Relaxed structures: amorphous N49Si35C16 at 2.818 g/cm³

A learned potential made each cell by melting and quenching, and DFT then relaxed it at 0 K.

A cell of the glass, at a fixed density (C16N48Si34), relaxed in r2SCAN+rVV10:
98
Lattice="10.2348 0 0 0 10.2348 0 0 0 10.2348" pbc="T T T"
N 0 0.992 0.182
N 0.729 3.581 0.32
N 7.609 8.556 0.481
Si 6.83 7.128 0.589
Si 6.742 9.866 0.998
N 7.569 1.151 1.09
Si 1.222 5.013 1.061
N 0.083 6.299 1.246
Si 0.418 2.2 1.399
N 3.278 9.85 1.425
Si 3.241 1.351 1.484
N 2.84 7.222 1.503
N 6.912 3.78 1.605
Si 4.452 6.449 1.575
Si 5.186 3.571 1.709
C 9.465 6.188 2.121
N 4.647 2.003 2.222
N 5.947 7.064 2.188
N 1.875 1.974 2.318
Si 7.742 2.403 2.291
N 4.333 4.93 2.436
Si 2.872 8.595 2.537
N 5.969 9.77 2.539
N 9.432 2.386 2.701
N 1.309 4.578 2.887
N 8.596 6.037 2.949
N 1.307 8.95 3.192
Si 5.568 1.006 3.284
Si 5.678 8.279 3.336
Si 1.924 3.09 3.629
C 0.256 9.231 3.648
N 6.851 2.032 3.719
N 3.953 8.213 3.823
C 1.243 5.493 4.035
Si 3.839 5.087 4.157
N 3.459 3.4 4.449
N 2.38 6.052 4.35
Si 9.496 2.472 4.501
Si 8.605 5.376 4.55
N 4.882 0.723 4.795
N 0.868 2.717 4.939
N 8.344 3.738 4.903
N 0.146 5.53 4.895
N 6.456 8.439 4.866
Si 7.216 2.467 5.393
Si 4.099 2.155 5.471
N 4.548 5.991 5.495
Si 3.434 7.634 5.465
C 7.521 6.288 5.649
N 8.639 1.428 5.73
C 7.216 7.66 5.693
Si 5.544 9.699 5.881
N 1.894 8.051 6.238
N 2.735 1.563 6.354
N 4.068 9.066 6.513
Si 1.479 2.756 6.591
C 5.494 2.492 6.733
Si 0.553 5.585 6.67
C 1.001 7.386 6.866
N 1.822 4.475 7.005
Si 5.341 5.444 6.956
N 7.059 5.724 6.985
C 7.514 8.289 7.008
C 6.73 9.332 7.245
Si 3.483 0.336 7.308
Si 9.255 1.142 7.322
N 5.203 1.157 7.403
N 0.179 2.461 7.729
C 5.174 3.666 7.741
N 0.011 10.05 7.809
N 8.523 7.714 7.852
N 9.691 5.167 8.016
Si 10.118 8.362 8.02
N 4.145 6.147 8.1
N 3.74 3.418 8.156
Si 2.845 4.944 8.326
Si 8.22 6.075 8.272
Si 6.381 0.353 8.441
N 7.949 1.071 8.502
Si 10.035 3.679 8.957
C 2.738 0.469 9.055
C 5.803 3.765 9.186
C 4.359 6.968 9.177
N 3.541 8.04 9.315
Si 0.923 10.205 9.313
C 3.765 2.815 9.44
N 0.828 8.431 9.553
N 8.619 3.211 9.784
N 2.11 5.648 9.799
C 3.151 1.693 9.878
N 7.695 5.855 9.92
N 5.549 10.149 9.91
Si 8.58 1.494 10.015
Si 3.92 9.618 10.025
C 4.856 3.465 10.128
Si 2.081 7.371 10.098
Si 7.305 4.193 10.184
N 5.167 6.647 10.198

A cell of the glass, at a fixed density (C16N50Si36), relaxed in r2SCAN+rVV10:
102
Lattice="10.3903 0 0 0 10.3903 0 0 0 10.3903" pbc="T T T"
C 2.174 4.251 0.153
C 3.585 4.256 0.246
Si 4.189 7.664 0.193
C 9.039 1.92 0.339
N 2.63 0.596 0.52
Si 9.53 7.394 0.489
Si 4.146 1.424 0.686
N 6.411 4.688 0.707
Si 7.962 5.418 0.695
N 2.606 8.152 0.867
Si 6.895 8.085 1.078
C 2.015 3.14 1.16
C 3.624 3.108 1.23
N 8.123 6.993 1.5
N 5.318 7.59 1.488
N 9.205 4.49 1.559
N 0.375 6.823 1.634
C 7.418 9.708 1.847
C 4.846 0.413 2.037
Si 8.85 2.841 1.983
N 7.889 0.333 2.153
Si 1.924 7.379 2.223
Si 6.049 4.111 2.309
N 4.564 3.246 2.427
Si 10.225 5.441 2.546
N 3.202 6.336 2.727
Si 1.285 2.917 2.804
N 7.398 3.094 2.919
N 10.102 2.22 3.008
Si 4.871 6.847 3.005
N 4.866 10.088 2.952
N 1.129 4.56 3.285
N 5.844 5.45 3.323
N 2.547 2.016 3.631
Si 4.051 2.826 4.008
Si 2.481 5.385 3.983
N 1.292 7.707 4.027
N 1.562 10.375 4.002
N 9.319 5.75 4.067
C 2.516 0.795 4.258
N 9.441 9.989 4.336
Si 9.731 1.298 4.393
Si 7.643 3.352 4.619
C 8.645 4.964 4.639
N 5.082 7.422 4.569
Si 0.615 9.182 4.658
N 3.538 4.286 4.776
C 1.611 6.685 4.938
N 7.219 9.223 4.932
N 4.62 1.601 5.149
Si 5.645 5.566 5.081
C 3.542 0.687 5.343
N 6.157 3.719 5.313
C 8.401 9.532 5.259
N 8.604 2.156 5.438
C 0.669 1.826 5.568
Si 6.138 8.099 5.707
C 7.013 6.423 5.982
N 1.277 2.36 6.394
Si 5.641 2.489 6.393
N 0.484 8.999 6.372
C 3.288 0.014 6.52
Si 3.607 4.431 6.52
N 4.655 5.73 6.626
N 7.941 5.844 6.64
Si 1.474 6.367 6.788
Si 9.245 9.436 6.894
N 2.057 4.733 7.062
N 5.32 8.338 7.235
Si 8.746 2.155 7.289
N 4.297 3.091 7.28
Si 1.961 9.151 7.282
N 2.614 7.546 7.441
N 6.97 2.161 7.538
N 4.199 0.424 7.567
N 0.047 6.227 7.681
Si 4.278 7.017 7.673
N 9.387 0.514 7.807
N 8.365 8.318 7.844
Si 1.296 3.398 7.938
Si 8.823 6.69 7.855
N 9.877 3.389 7.992
Si 5.145 9.605 8.344
Si 3.823 1.907 8.369
N 2.186 2.171 8.791
Si 10.144 4.944 8.903
N 1.395 9.656 8.891
N 6.664 10.15 8.952
Si 6.666 1.463 9.104
Si 10.202 10.303 9.277
N 4.555 6.513 9.353
Si 7.725 8.883 9.372
N 5.026 1.734 9.642
N 1.205 4.451 9.58
C 8.84 6.003 9.604
N 4.163 9.096 9.635
Si 5.097 4.882 9.801
N 7.992 1.881 10.013
N 9.354 9.022 10.171
Si 2.576 9.481 10.159
N 10.279 1.303 10.335
Si 1.551 1.807 10.378

A cell of the glass, at a fixed density (C16N48Si34), relaxed in r2SCAN+rVV10:
98
Lattice="10.2348 0 0 0 10.2348 0 0 0 10.2348" pbc="T T T"
Si 3.924 0.786 0.314
Si 0.835 7.086 0.274
N 0.212 5.368 0.38
N 2.266 0.868 0.724
Si 5.072 8.095 0.677
N 3.149 3.828 0.817
N 10.009 0.798 0.856
Si 9.046 9.451 0.933
N 7.759 6.085 0.991
C 7.259 9.918 0.996
Si 8.701 2.155 1.093
C 7.268 1.05 1.319
N 6.19 9.15 1.445
Si 9.075 5.088 1.484
N 4.833 1.126 1.732
C 3.379 4.547 1.698
N 5.061 6.695 1.728
N 1.665 7.574 1.76
N 3.756 8.855 1.916
C 6.135 1.602 1.973
Si 1.272 0.92 2.141
N 8.447 3.536 2.108
C 2.465 8.743 2.116
Si 6.591 6.225 2.248
N 5.968 4.708 2.707
N 9.162 8.982 2.657
Si 4.963 9.881 2.771
N 1.838 9.717 2.935
Si 4.374 5.457 2.99
Si 7.066 3.54 3.229
C 9.652 5.444 3.196
N 0.802 2.018 3.269
Si 1.68 6.757 3.334
N 6.423 2.008 3.351
N 0.655 5.467 3.545
N 3.302 6.601 3.846
N 7.224 6.752 3.845
C 8.827 8.759 3.774
N 6.28 9.558 4.026
N 4.065 4.295 4.334
C 3.741 3.151 4.486
N 0.998 7.838 4.55
Si 8.362 5.575 4.56
Si 1.764 9.352 4.63
C 4.319 0.782 4.727
Si 6.182 0.924 4.697
C 3.33 1.917 4.738
Si 7.004 8.223 4.696
Si 1.47 1.837 4.785
N 7.55 4.063 4.816
Si 3.43 7.193 5.468
N 3.253 8.943 5.486
N 1.008 0.324 5.59
N 9.304 6.108 5.89
C 4.058 10.065 5.86
N 7.272 1.38 6.009
N 0.976 3.108 5.982
Si 0.498 7.149 6.019
Si 7.097 3.154 6.198
C 5.149 6.846 6.197
N 6.229 7.803 6.253
N 2.142 6.518 6.49
C 0.776 3.849 6.865
N 5.446 3.176 6.961
N 5.266 5.865 6.975
C 4.514 0.097 7.142
N 10.169 8.362 7.151
Si 0.466 10.075 7.191
N 8.117 3.875 7.378
Si 8.961 5.359 7.384
Si 7.921 0.679 7.638
N 9.58 0.838 7.949
Si 5.234 1.698 7.882
Si 5.054 4.551 7.938
C 0.5 4.787 7.877
Si 2.167 5.818 8.04
Si 6.12 8.322 7.976
C 4.445 9.187 8.118
N 7.615 9.221 8.057
Si 8.978 8.148 8.44
N 3.347 4.569 8.451
N 8.328 6.497 8.489
N 1.635 10.063 8.52
N 6.858 1.671 8.62
Si 2.736 8.758 8.771
Si 7.473 3.276 8.891
N 4.124 1.962 9.24
N 6.29 4.537 9.243
N 2.037 7.169 9.199
N 1.316 2.713 9.417
Si 2.965 3.192 9.416
Si 0.16 3.972 9.518
N 5.924 7.381 9.452
Si 7.027 6.087 9.639
Si 1.03 0.993 9.693
N 4.131 9.388 9.709
N 8.896 3.18 9.875
N 9.761 8.275 10.095

A cell of the glass, at a fixed density (C16N50Si36), relaxed in r2SCAN+rVV10:
102
Lattice="10.3903 0 0 0 10.3903 0 0 0 10.3903" pbc="T T T"
N 9.755 7.549 0.047
Si 1.593 0.578 0.46
Si 6.138 1.482 0.512
Si 0.463 3.128 0.534
N 1.647 6.523 0.496
Si 3.273 2.379 0.564
N 6.33 9.093 0.564
N 7.736 2.105 0.693
N 4.965 2.779 0.687
Si 7.978 3.852 0.775
N 2.115 3.679 0.949
Si 7.013 7.509 0.897
Si 0.739 7.988 0.947
N 0.216 1.475 0.987
N 4.185 5.46 1.106
N 9.595 3.942 1.43
Si 2.461 5.325 1.373
N 3.004 0.938 1.473
C 6.19 10.148 1.534
Si 8.983 1.108 1.591
Si 5.172 4.161 1.738
N 8.973 9.857 1.786
N 6.857 4.557 1.994
N 7.043 7.221 2.607
C 9.393 3.413 2.749
N 0.771 8.358 2.661
N 6.366 9.97 2.792
Si 3.317 0.854 3.149
C 8.769 2.233 3.11
N 4.483 3.701 3.211
C 2.342 5.46 3.225
Si 9.821 9.484 3.154
Si 7.149 5.669 3.373
Si 7.067 8.63 3.666
N 2.232 2.165 3.758
Si 2.868 3.736 3.891
Si 1.98 8.233 3.927
C 3.184 9.588 3.893
N 2.542 6.484 4.029
N 0.155 0.249 4.255
N 8.673 8.788 4.291
Si 9.345 3.86 4.441
N 8.383 2.351 4.526
N 8.41 5.299 4.58
N 5.862 5.67 4.592
C 4.444 1.026 4.669
Si 0.975 1.682 4.802
Si 5.098 4.171 4.751
C 3.71 10.226 5.037
N 0.402 3.321 5.25
N 6.248 8.305 5.208
N 3.529 4.339 5.414
N 5.776 2.883 5.613
N 1.437 8.353 5.566
C 9.182 8.629 5.65
C 4.735 1.918 5.709
Si 3.03 5.917 5.741
Si 7.322 2.097 5.821
Si 0.39 9.775 5.816
Si 5.822 6.774 5.944
N 9.54 7.263 6.077
N 1.409 0.811 6.237
Si 8.526 5.914 6.226
N 1.497 5.661 6.391
N 6.727 0.644 6.513
N 4.177 6.966 6.543
Si 6.616 9.355 6.498
Si 0.748 7.164 6.614
Si 2.946 0.28 6.66
Si 0.665 4.201 6.708
N 8.329 9.08 6.736
N 3.957 1.783 6.867
N 9.446 4.777 7.112
N 7.05 6.183 7.14
N 7.987 2.52 7.464
N 10.317 9.68 7.721
C 3.469 2.718 7.755
C 8.975 9.562 7.8
Si 4.065 8.203 7.897
N 5.704 8.838 7.916
N 2.854 9.487 7.879
Si 7.249 1.144 8.122
N 3.988 3.894 8.115
C 1.133 3.228 8.232
N 1.174 7.413 8.261
Si 8.87 3.716 8.357
C 2.255 2.431 8.493
Si 1.299 9.091 8.651
C 3.699 4.952 8.768
N 8.121 10.105 8.763
Si 7.476 6.14 8.956
C 0.072 3.302 9.151
Si 2.216 6.458 9.213
N 5.999 0.884 9.295
Si 6.455 9.601 9.302
N 3.689 7.417 9.361
N 7.865 4.509 9.526
N 2.421 1.62 9.636
Si 4.617 6.093 9.941
N 6.213 6.555 10.046
C 8.571 7.26 10.233
N 1.312 9.35 10.357

A cell of the glass, at a fixed density (C16N48Si34), relaxed in r2SCAN+rVV10:
98
Lattice="10.2348 0 0 0 10.2348 0 0 0 10.2348" pbc="T T T"
C 4.015 0.353 0.168
N 5.046 1.284 0.214
N 3.44 3.731 0.237
Si 1.947 2.664 0.425
N 4.361 9.342 0.387
Si 2.551 5.23 0.455
Si 7.918 7.633 0.499
N 8.037 1.092 0.557
N 3.443 6.73 0.923
C 9.655 7.426 0.995
Si 9.75 1.222 1.148
N 1.208 4.285 1.135
Si 6.488 1.044 1.291
N 0.431 6.931 1.281
N 8.298 4.781 1.488
N 5.545 4.861 1.753
N 6.895 7.277 1.81
C 5.698 3.648 1.948
N 2.456 2.137 2.108
N 5.96 2.495 2.125
Si 9.961 4.093 2.073
C 0.99 9.464 2.22
N 10.182 10.087 2.182
Si 7.009 5.571 2.299
N 2.031 8.86 2.253
N 9.603 2.443 2.352
Si 3.231 7.669 2.393
N 6.652 10.167 2.631
Si 6.23 8.483 2.878
C 2.374 1.734 3.186
N 4.513 8.531 3.204
C 2.595 6.499 3.592
N 9.987 4.269 3.844
N 7.143 5.159 3.926
Si 9.316 2.638 4.13
Si 6.709 0.835 4.152
N 7.454 2.364 4.199
N 6.955 7.896 4.308
C 1.896 5.973 4.434
N 4.995 0.827 4.61
Si 4.133 9.488 4.644
N 0.083 1.21 4.715
Si 1.79 1.105 4.799
Si 7.684 6.463 4.81
Si 6.731 3.786 4.896
Si 0.331 5.363 5.001
N 2.437 9.731 4.995
N 9.414 6.64 5.216
N 5.001 3.705 5.323
N 7.559 10.167 5.392
Si 4.513 2.057 5.707
Si 9.254 0.312 5.762
Si 6.643 8.742 5.768
N 2.768 1.983 5.933
N 4.899 8.715 6.013
C 8.993 3.01 6.182
N 4.494 5.894 6.169
C 4.427 4.622 6.291
N 10.159 9.171 6.323
C 7.678 3.821 6.514
C 7.219 6.253 6.522
Si 1.713 9.188 6.459
N 0.746 4.467 6.585
Si 9.358 7.697 6.62
N 8.97 1.633 6.805
Si 4.149 7.386 6.908
N 2.372 7.655 6.937
C 10.084 3.546 6.954
C 7.486 7.699 7.023
C 7.82 5.193 7.11
N 5.332 2.002 7.294
N 3.746 4.004 7.374
N 1.919 0.145 7.705
Si 2.566 1.703 7.662
Si 6.867 2.704 7.888
Si 2.116 4.378 7.87
C 4.215 2.57 8.029
N 10.068 6.935 8.015
C 8.421 1.616 8.135
Si 1.52 7.138 8.401
Si 8.928 5.733 8.469
N 4.87 7.551 8.565
Si 6.624 7.71 8.637
Si 9.956 2.848 8.718
N 1.573 2.862 8.653
N 2.082 5.651 8.993
N 9.225 4.301 9.342
Si 8.498 0.176 9.407
N 6.411 3.542 9.415
Si 1.542 9.967 9.377
N 2.066 8.334 9.471
N 7.581 6.33 9.552
N 7.514 8.884 9.623
N 10.156 0.023 9.779
Si 4.765 2.928 9.772
Si 3.723 7.96 9.924
N 2.72 0.84 10.128
Si 7.694 4.496 10.144

A cell of the glass, at a fixed density (C16N50Si36), relaxed in r2SCAN+rVV10:
102
Lattice="10.3903 0 0 0 10.3903 0 0 0 10.3903" pbc="T T T"
Si 6.02 5.612 0.002
N 2.659 4.334 0.148
N 7.787 5.523 0.101
Si 0.699 6.609 0.064
N 2.413 6.907 0.256
N 8.63 0.011 0.482
N 0.218 4.968 0.506
N 8.424 2.826 0.715
N 2.632 1.488 0.772
N 10.012 7.737 0.848
N 4.605 9.617 0.796
C 1.347 3.945 0.852
Si 8.965 4.508 0.854
Si 4.264 0.97 0.967
Si 3.187 5.666 1.118
N 4.896 5.924 1.257
N 1.563 9.98 1.716
C 1.919 0.94 1.9
Si 8.626 0.318 2.213
Si 7.552 2.993 2.294
C 1.653 3.978 2.392
C 0.475 9.815 2.406
Si 9.9 8.192 2.493
C 0.817 1.68 2.588
N 8.54 4.453 2.561
N 4.582 1.269 2.656
N 7.373 1.325 2.741
N 2.434 5.208 2.667
N 8.42 9.091 2.741
C 10.253 0.709 2.848
Si 5.322 6.089 2.898
N 6.895 6.803 2.973
Si 7.025 8.428 3.191
C 1.143 2.99 3.256
Si 3.173 0.775 3.519
Si 8.27 5.838 3.516
N 3.125 9.464 3.531
Si 5.966 0.799 3.563
C 6.271 3.682 3.613
N 5.434 4.623 3.694
N 9.627 6.91 3.665
N 4.244 7.015 3.818
N 5.855 9.416 3.758
Si 2.799 6.107 4.172
Si 4.393 8.672 4.33
N 1.64 7.326 4.632
N 1.05 2.898 4.677
Si 2.13 8.978 4.854
N 5.943 1.449 5.115
N 7.768 5.483 5.107
N 3.177 1.392 5.168
Si 0.106 6.845 5.204
N 0.975 10.171 5.16
Si 6.503 3.051 5.416
N 2.851 5.047 5.526
Si 1.417 4.115 5.842
N 0.016 5.213 5.9
N 3.602 8.943 5.853
Si 1.587 1.437 6.022
Si 9.929 9.838 5.99
C 8.12 10.218 6.027
Si 4.57 1.684 6.13
N 8.138 3.012 6.149
Si 8.778 4.673 6.282
Si 6.893 6.331 6.32
N 10.049 8.091 6.362
C 7.347 9.208 6.36
N 5.052 3.364 6.459
C 6.633 8.151 6.625
Si 4.111 4.853 6.735
N 5.237 6.116 6.684
N 10.179 1.012 6.913
Si 8.476 1.458 6.91
N 1.775 3.003 7.12
Si 3.544 9.707 7.393
N 4.855 0.558 7.466
N 8.002 5.601 7.519
N 2.136 0.299 7.567
Si 5.29 7.455 7.843
Si 10.165 7.935 8.06
N 3.29 5.328 8.339
N 3.754 8.169 8.318
Si 0.653 0.491 8.369
N 7.753 1.361 8.502
C 2.102 3.175 8.531
Si 6.088 0.735 8.712
N 0.917 6.859 8.701
Si 2.665 6.924 8.892
N 0.055 9.427 8.907
Si 7.796 6.424 9.005
N 8.706 7.816 8.978
C 2.682 4.285 9.067
N 6.107 6.78 9.185
N 6.171 9.488 9.321
N 0.086 1.618 9.579
N 5.488 4.138 9.743
Si 8.779 1.52 9.985
C 5.431 2.969 9.959
C 5.388 1.676 10.128
Si 1.507 2.416 10.142
Si 9.328 8.967 10.138
C 5.389 9.463 10.27
